Relaxed structures from a DFT study of interstitial H near the interface of Al2O3 on Si(001)

They can include metastable forms and reference structures, such as a clean host or a free molecule. Learned potentials proposed many of the starting structures, and made any amorphous part.

A periodic cell (Al108H9O186Si208, charge +1), relaxed in HSE06:
511
Lattice="10.8885 10.8885 0 -10.8885 10.8885 0 0.0498 0.3116 31.9149" pbc="T T T"
O 1.407 4.239 0.096
O 3.991 7.072 0.132
O 1.413 15.089 0.09
O -6.942 7.078 0.157
O -1.475 1.521 0.295
Si 0.187 5.29 0.521
Si -4.918 10.401 0.506
Si 5.989 10.427 0.48
Si -5.836 5.928 0.563
Si 5.087 5.928 0.558
Si -2.534 13.448 0.554
Si 0.225 16.161 0.56
Si -0.278 0.496 0.665
Si 2.508 3.179 0.723
Si 2.994 8.229 0.734
Si -3.186 8.753 0.67
Si 7.714 8.769 0.673
Si -0.208 11.334 0.681
Si 8.213 13.477 0.711
Si 2.529 14.046 0.749
Si -7.95 8.18 0.838
Si 1.334 6.943 1.821
Si -4.046 12.209 1.839
Si -1.38 4.185 1.905
Si -4.136 6.977 1.867
Si 6.771 6.986 1.866
Si -1.419 9.7 1.888
Si 9.51 9.675 1.877
Si 6.71 12.227 1.911
Si -1.367 15.049 1.881
Si 1.329 17.777 1.927
Si 1.368 1.555 1.969
Si 4.084 4.327 1.975
Si -6.633 9.667 2.002
Si 4.28 9.665 1.984
Si 1.392 12.422 2.002
Si 4.064 15.223 2.013
Si -2.729 5.604 3.197
Si 0.002 8.311 3.189
Si -8.098 11.044 3.237
Si -5.397 13.716 3.155
Si 5.426 13.726 3.233
Si -2.72 16.479 3.18
Si -0.014 19.185 3.227
Si -0.029 2.88 3.339
Si 2.686 5.652 3.311
Si 2.818 11.025 3.253
Si 8.187 11.032 3.321
Si -0.032 13.744 3.341
Si -5.394 8.272 3.39
Si 5.515 8.284 3.386
Si -2.709 11.021 3.356
Si 2.682 16.505 3.385
Si -4.067 4.215 4.57
Si -1.367 6.966 4.581
Si -9.5 9.668 4.568
Si 1.391 9.662 4.564
Si -6.768 12.421 4.597
Si -4.063 15.096 4.551
Si -1.374 17.832 4.598
Si -1.358 1.507 4.681
Si 1.361 4.251 4.654
Si -6.811 6.956 4.706
Si 4.079 6.96 4.674
Si -4.04 9.642 4.713
Si 6.869 9.656 4.704
Si -1.359 12.387 4.697
Si 4.09 12.412 4.653
Si 1.341 15.107 4.692
Si 0.041 0.13 5.967
Si -2.723 2.889 5.995
Si 2.748 2.876 5.973
Si -5.42 5.559 5.978
Si -0.003 5.618 5.981
Si 5.467 5.561 5.953
Si -8.17 8.339 6.004
Si -2.674 8.288 6.03
Si 2.724 8.331 5.994
Si 8.211 8.287 6.03
Si -5.43 11.05 5.994
Si 0.047 11.011 5.974
Si 5.47 11.045 6.004
Si 2.721 13.745 6.021
Si -2.726 13.779 5.995
Si -0.012 16.496 6.003
Si 1.39 1.499 7.332
Si -1.349 4.245 7.345
Si 4.112 4.226 7.328
Si 6.818 6.92 7.344
Si 9.585 9.669 7.346
Si 4.106 15.111 7.344
Si -4.062 6.922 7.352
Si 1.374 6.965 7.35
Si -6.797 9.686 7.354
Si -1.306 9.669 7.35
Si 4.094 9.678 7.351
Si -4.068 12.407 7.361
Si 1.374 12.371 7.367
Si 6.826 12.408 7.366
Si -1.358 15.127 7.36
Si 1.372 17.852 7.357
Si 0.018 2.863 8.69
Si -2.694 5.59 8.724
Si 2.759 5.59 8.687
Si -5.423 8.309 8.697
Si 0.036 8.327 8.721
Si 5.463 8.303 8.697
Si -8.154 11.033 8.716
Si -2.674 11.037 8.697
Si 2.738 11.02 8.726
Si 8.218 11.034 8.697
Si 0.005 13.746 8.71
Si -5.432 13.775 8.706
Si 5.458 13.771 8.713
Si -2.704 16.481 8.725
Si 2.757 16.48 8.696
Si 0.034 19.217 8.723
Si 1.39 4.228 10.033
Si -4.035 9.666 10.043
Si 6.854 9.663 10.041
Si -6.784 12.4 10.041
Si 4.105 12.394 10.046
Si 1.386 15.115 10.039
Si -1.329 1.505 10.088
Si -4.054 4.227 10.073
Si -6.768 6.94 10.073
Si 4.118 6.936 10.072
Si -1.335 6.98 10.059
Si -9.507 9.677 10.097
Si 1.38 9.669 10.104
Si -1.339 12.39 10.101
Si -4.059 15.115 10.073
Si -1.34 17.87 10.057
Si 2.733 2.849 11.393
Si -2.72 2.857 11.443
Si -5.363 5.612 11.445
Si 0.037 5.613 11.373
Si -8.138 8.296 11.424
Si -2.687 8.322 11.445
Si 2.749 8.289 11.429
Si 8.198 8.32 11.446
Si -5.378 11.067 11.366
Si 5.512 11.062 11.369
Si -2.728 13.747 11.447
Si 2.731 13.734 11.394
Si -5.367 16.499 11.446
Si 0.032 16.503 11.373
Si 0.019 0.142 11.479
Si 0.017 11.026 11.484
Si -1.355 4.29 12.706
Si -6.713 9.687 12.671
Si 4.176 9.681 12.672
Si -6.737 15.066 12.696
Si 4.153 15.064 12.692
Si -1.358 15.178 12.705
Si 1.396 1.519 12.815
Si 1.371 6.93 12.789
Si -4.07 12.372 12.838
Si 1.394 12.404 12.818
Si 6.824 12.37 12.835
Si 1.371 17.824 12.782
Si -3.994 6.964 12.856
Si -1.376 9.681 12.857
Si 9.513 9.682 12.85
Si -3.996 17.85 12.856
Si 2.818 5.518 14.013
Si 2.817 16.409 14.004
Si -0.054 2.943 14.06
Si -5.368 8.425 14.103
Si 5.517 8.419 14.105
Si -8.035 10.991 14.062
Si 2.854 10.984 14.063
Si -0.056 13.833 14.059
Si -2.614 5.572 14.227
Si -0.019 8.275 14.171
Si -5.445 13.756 14.169
Si 5.445 13.753 14.164
Si -2.615 16.458 14.226
Si -0.018 19.168 14.166
Si -2.745 11.039 14.278
Si 8.146 11.035 14.275
Si -6.741 6.968 15.255
Si 4.148 6.965 15.267
Si 1.438 4.189 15.363
Si -9.452 9.67 15.362
Si 1.439 9.663 15.366
Si 1.44 15.079 15.356
Si -1.392 1.653 15.518
Si -1.394 12.544 15.52
Si -4.054 15.084 15.528
Si 6.831 15.086 15.524
Si -6.79 12.365 15.553
Si 4.102 12.359 15.55
Si -1.294 6.941 15.688
Si -4.124 9.685 15.714
Si 6.768 9.677 15.71
Si -1.291 17.827 15.679
Si 0.467 0.606 16.407
Si 0.467 11.493 16.399
Si -5.196 5.905 16.635
Si 5.696 5.899 16.642
Si 2.672 8.129 16.625
Si -8.728 13.174 16.563
Si 2.161 13.173 16.552
Si 2.673 19.023 16.61
Si 0.518 5.804 16.76
Si 0.523 16.696 16.753
Si -2.921 8.104 17.029
Si -2.931 13.62 17.041
Si 7.955 13.618 17.03
Si -2.914 18.983 17.024
Si -5.291 11.326 17.087
Si 5.603 11.316 17.082
O 1.57 7.013 17.177
O 1.571 17.909 17.159
O -4.044 6.91 17.291
O -4.034 17.788 17.298
O -3.919 12.277 17.51
O 6.971 12.272 17.499
H 0.162 0.323 17.84
H 4.914 5.345 17.763
O -7.298 8.72 17.79
O 3.593 8.717 17.8
H 0.162 11.21 17.831
H 4.906 16.243 17.756
O 2.201 2.359 18.23
O 0.44 5.037 18.21
O 2.196 13.247 18.217
O 0.446 15.934 18.204
O 8.521 8.749 18.392
O -2.383 8.757 18.401
O -2.605 3.346 18.462
O -2.602 14.236 18.474
O -5.687 11.276 18.728
O 5.222 11.251 18.727
Al 1.099 3.637 19.24
Al 1.082 14.518 19.23
O -9.367 10.044 19.294
O 1.508 10.038 19.285
Al 1.629 11.747 19.269
Al -9.259 11.754 19.284
Al -7.151 8.28 19.445
Al -3.854 11.791 19.397
Al 7.04 11.775 19.387
Al 3.752 8.28 19.456
O 2.537 4.691 19.571
O -5.454 7.624 19.605
O 5.456 7.631 19.601
O -2.096 11.504 19.606
O 8.802 11.496 19.581
O 2.523 15.558 19.583
O 0.37 2.068 19.695
Al 1.187 6.064 19.72
O 0.362 12.946 19.675
Al 1.183 16.935 19.738
O -2.951 5.628 19.832
O -5.435 15.61 19.831
O 5.45 15.582 19.813
Al -2.234 9.649 19.931
Al 8.671 9.635 19.919
O -2.932 16.508 19.869
Al -4.613 6.165 20.004
O 2.269 7.486 20.007
Al -4.589 17.066 20.014
O 2.264 18.368 20.004
Al -3.264 3.789 20.118
O -0.179 7.213 20.072
Al -3.239 14.674 20.141
O -0.169 18.095 20.099
Al 0.874 8.787 20.348
O -3.976 10.189 20.326
O 6.943 10.173 20.33
O -4.292 13.193 20.318
O 6.599 13.178 20.303
Al 0.878 19.672 20.346
Al -6.435 11.105 20.403
Al 4.468 11.1 20.408
O -7.982 11.948 20.523
O 2.92 11.937 20.491
Al -1.053 1.614 20.596
Al 3.932 4.457 20.56
O 0.342 4.692 20.583
Al -1.035 12.494 20.619
Al 3.931 15.301 20.552
O 0.303 15.563 20.567
Al -1.758 6.657 20.664
O -6.594 9.412 20.691
O 4.32 9.406 20.706
Al -1.732 17.522 20.708
O -0.707 9.625 20.805
O -0.697 20.511 20.801
Al -4.854 8.725 20.957
Al 6.061 8.717 20.97
O -1.799 3.152 21.135
O -2.797 8.124 21.077
O -2.765 19.002 21.091
O -1.797 14.024 21.165
O 4.152 13.913 21.617
O -6.726 13.955 21.613
O -4.742 6.609 21.763
O 6.153 6.649 21.773
O -5.681 11.644 21.928
O 5.264 11.618 21.916
O -0.285 0.919 22.023
O 3.436 5.514 22.011
O -0.244 11.821 22.027
Al 2.826 12.784 22.043
Al -5.016 13.404 22.049
Al 5.874 13.388 22.046
O 6.95 14.949 22.018
O 3.442 16.366 21.983
Al -0.437 4.484 22.121
O 1.397 9.21 22.111
Al -8.007 12.81 22.065
O -3.931 14.959 22.051
Al -0.417 15.3 22.135
O 1.39 20.101 22.114
O -1.783 5.715 22.194
O -1.762 16.589 22.247
O 1.573 3.129 22.374
O 1.544 13.991 22.376
Al -0.218 10.044 22.505
Al -0.243 20.911 22.512
Al 4.691 6.498 22.725
O -4.673 9.144 22.723
O 6.306 9.153 22.742
Al 4.696 17.324 22.721
Al -2.539 3.138 22.916
Al -2.655 8.45 22.877
Al 8.243 8.484 22.885
Al -4.221 10.939 22.895
Al 6.725 10.947 22.871
O -3.528 12.572 22.91
O 7.411 12.569 22.881
Al 2.197 4.668 22.972
Al -2.544 14.01 22.965
Al 2.214 15.513 22.957
O 0.762 16.475 23.033
Al -3.634 5.586 23.059
O 0.736 5.614 23.073
Al -3.621 16.489 23.082
O -6.871 7.918 23.241
O 4.034 8.001 23.236
O -0.869 8.32 23.189
O -2.541 10.223 23.232
O 8.468 10.274 23.219
O -0.858 19.207 23.216
O 2.206 11.767 23.323
Al 0.468 1.847 23.367
O -0.78 3.173 23.406
Al 2.47 8.795 23.397
O -8.756 11.88 23.378
O -0.8 14.044 23.448
Al 2.457 19.579 23.361
Al 0.451 12.671 23.517
O -3.21 7.152 23.936
O -5.631 13.62 23.948
O 5.35 13.623 23.947
Al 0.041 17.848 23.912
Al 0.046 7.016 23.955
O 5.531 16.45 23.963
O -5.366 16.485 23.953
O -3.18 18.077 23.971
O -2.89 4.361 24.246
Al -5.878 9.156 24.237
O -0.141 10.843 24.226
Al 5.026 9.211 24.265
O -2.925 15.249 24.301
O -0.027 21.743 24.288
O 3.039 15.017 24.414
O 2.999 4.149 24.454
O -5.164 10.823 24.483
O 5.817 10.844 24.483
O 1.512 7.855 24.566
O -7.673 9.747 24.606
O 1.506 18.677 24.553
O 3.262 9.781 24.701
Al -6.096 15.121 24.668
Al 4.8 15.088 24.683
Al -1.749 10.483 24.81
Al 9.186 10.654 24.826
Al -8.759 11.173 25.048
Al 2.237 11.346 25.083
Al -5.849 12.297 25.055
Al 5.19 12.331 25.095
O 1.124 12.93 25.293
O -0.592 17.005 25.321
O -0.608 6.165 25.364
O 0.888 2.183 25.491
Al -1.982 5.026 25.557
Al -3.462 7.661 25.632
Al 7.405 7.744 25.634
O -5.157 8.279 25.624
O 5.715 8.297 25.637
O -7.521 12.403 25.601
Al -1.997 15.956 25.572
O -2.318 9.04 25.667
O 8.342 9.349 25.681
O 3.55 12.467 25.687
Al 2.405 3.123 25.848
Al 2.407 14.027 25.84
O 8.91 12.08 26.005
Al 2.024 8.447 26.196
O -2.326 11.488 26.156
Al 2.035 19.221 26.19
O -3.12 6.067 26.422
O 1.495 10.227 26.427
O -6.257 15.318 26.438
O -3.086 17.049 26.431
O -9.322 10.102 26.5
O -4.992 12.906 26.494
O 6.01 12.951 26.549
O 4.549 15.222 26.461
Al -0.59 2.302 26.551
O -0.937 4.016 26.567
O 1.91 15.759 26.563
O 1.929 4.89 26.667
O 3.505 7.476 26.75
O 3.505 18.297 26.749
O -1.004 15.099 26.791
Al 0.297 5.737 26.887
Al 0.323 16.545 26.859
Al 3.526 5.749 27.052
Al -3.521 12.246 27.147
Al 3.464 16.567 27.058
O 0.793 18.32 27.128
O 0.846 7.497 27.173
Al 7.547 12.432 27.205
Al -2.626 9.745 27.325
Al -5.64 8.115 27.41
Al 5.2 8.13 27.404
Al 8.179 9.679 27.434
O -3.603 8.265 27.637
O -7.904 13.813 27.629
Al -5.998 13.849 27.642
O 7.255 8.247 27.67
Al 0.453 10.863 27.738
O 2.806 13.773 27.711
Al 4.816 13.758 27.663
O -0.997 20.602 27.736
O -0.913 9.721 27.896
Al -10.246 10.577 27.958
Al -1.203 13.861 27.992
O -0.027 1.426 28.058
Al -3.227 6.561 28.15
O 7.133 10.938 28.054
O -2.923 13.536 28.149
O 5.666 6.551 28.238
O -3.778 10.876 28.2
Al -3.252 17.457 28.17
O -5.199 6.537 28.254
O -0.253 12.407 28.326
Al -0.276 19.044 28.313
Al -0.225 8.133 28.447
O -6.144 9.443 28.351
O 4.784 9.463 28.367
O 8.099 13.493 28.367
O -1.415 6.877 28.487
Al 1.958 4.287 28.623
O 0.426 5.122 28.6
O 0.523 16.101 28.643
O -1.455 17.854 28.641
O 4.493 12.259 28.748
O 3.363 5.345 28.816
O -6.239 12.328 28.77
Al 1.94 15.081 28.801
O 3.345 16.173 28.829
O 1.841 10.969 28.931
Al 2.76 12.448 28.937
Al -7.942 12.589 28.936
O 5.628 14.689 28.962
O -5.218 14.751 28.951
Al -5.363 10.755 29.115
Al 5.539 10.807 29.081
O -8.823 11.141 29.059
O -2.873 5.218 29.297
O -2.865 16.105 29.268
O 0.721 20.056 29.279
Al 5.024 5.451 29.444
Al 5.025 16.301 29.428
Al -3.552 14.529 29.534
Al 7.321 14.51 29.505
Al -1.055 5.386 29.606
Al -1.028 16.308 29.629
O 1.767 2.842 29.686
O -0.971 14.401 29.679
Al 0.17 2.078 29.751
O 0.587 8.635 29.823
O 1.677 13.604 29.848
O -0.835 3.476 30.09
Al 0.001 12.972 30.171
Al 1.421 9.968 30.373
Al -9.41 10.184 30.422
H -1.626 3.229 30.604
O -5.213 10.868 30.847
O 5.798 10.938 30.8
O 0.328 0.639 30.943
O 0.42 11.346 31.035
O -5.334 16.499 31.048
O -0.564 6.059 31.128
O 5.483 16.481 31.056
O -0.495 16.953 31.148
H -2.722 8.68 31.202
H 8.164 8.689 31.199
O -3.348 14.049 31.152
O 7.655 14.167 31.176
O 2.603 9.597 31.515
H -7.566 13.716 31.538
H 3.376 13.72 31.58
O -8.587 9.466 31.664
O -1.107 12.876 31.883
